Relaxed crystal structures

Si2O(BO3)2 (Cm), relaxed in r2SCAN:
{"group": "Cm", "cell": {"a": 9.048, "b": 10.397, "c": 4.663, "beta": 122.71}, "sites": [["Si", "4b", 0.983, 0.3501, 0.983], ["B", "4b", 0.3045, 0.2146, 0.2849], ["O", "2a", 1.0185, 0.5, 1.0823], ["O", "4b", 0.1589, 0.2709, 0.2438], ["O", "4b", 0.8244, 0.2962, 0.0159], ["O", "4b", 0.9309, 0.3332, 0.5947]]}

Si5O7(BO3)2 (P-6), relaxed in r2SCAN:
{"group": "P-6", "cell": {"a": 7.972, "c": 6.92}, "sites": [["Si", "3j", 0.2993, -0.0025, 0], ["Si", "2g", 0, 0, 0.2696], ["B", "1c", "1/3", "2/3", 0], ["B", "1e", "2/3", "1/3", 0], ["O", "3j", 0.4704, 0.221, 0], ["O", "3j", 0.3935, 0.8594, 0], ["O", "6l", 0.1684, 0.96, 0.1915], ["O", "1b", 0, 0, 0.5]]}

SiBO3F (R3), relaxed in r2SCAN:
{"group": "R3", "cell": {"a": 15.523, "c": 7.29}, "sites": [["Si", "9b", 0.7264, 0.9807, 0], ["B", "9b", 0.9216, 0.0177, -0.0141], ["O", "9b", 0.8459, 0.037, -0.0106], ["O", "9b", 0.0784, 0.9823, -0.0154], ["O", "9b", 0.6935, 0.0423, 0.1315], ["F", "9b", 0.6838, 0.8731, 0.0817]]}

HSiBO3 (R3), relaxed in r2SCAN:
{"group": "R3", "cell": {"a": 15.444, "c": 7.323}, "sites": [["Si", "9b", 0.7257, 0.9787, 0], ["B", "9b", 0.9222, 0.0198, 0.9837], ["O", "9b", 0.8474, 0.0409, 0.9869], ["O", "9b", 0.0776, 0.9803, 0.9828], ["O", "9b", 0.6924, 0.0412, 0.131], ["H", "9b", 0.6893, 0.8779, 0.0733]]}
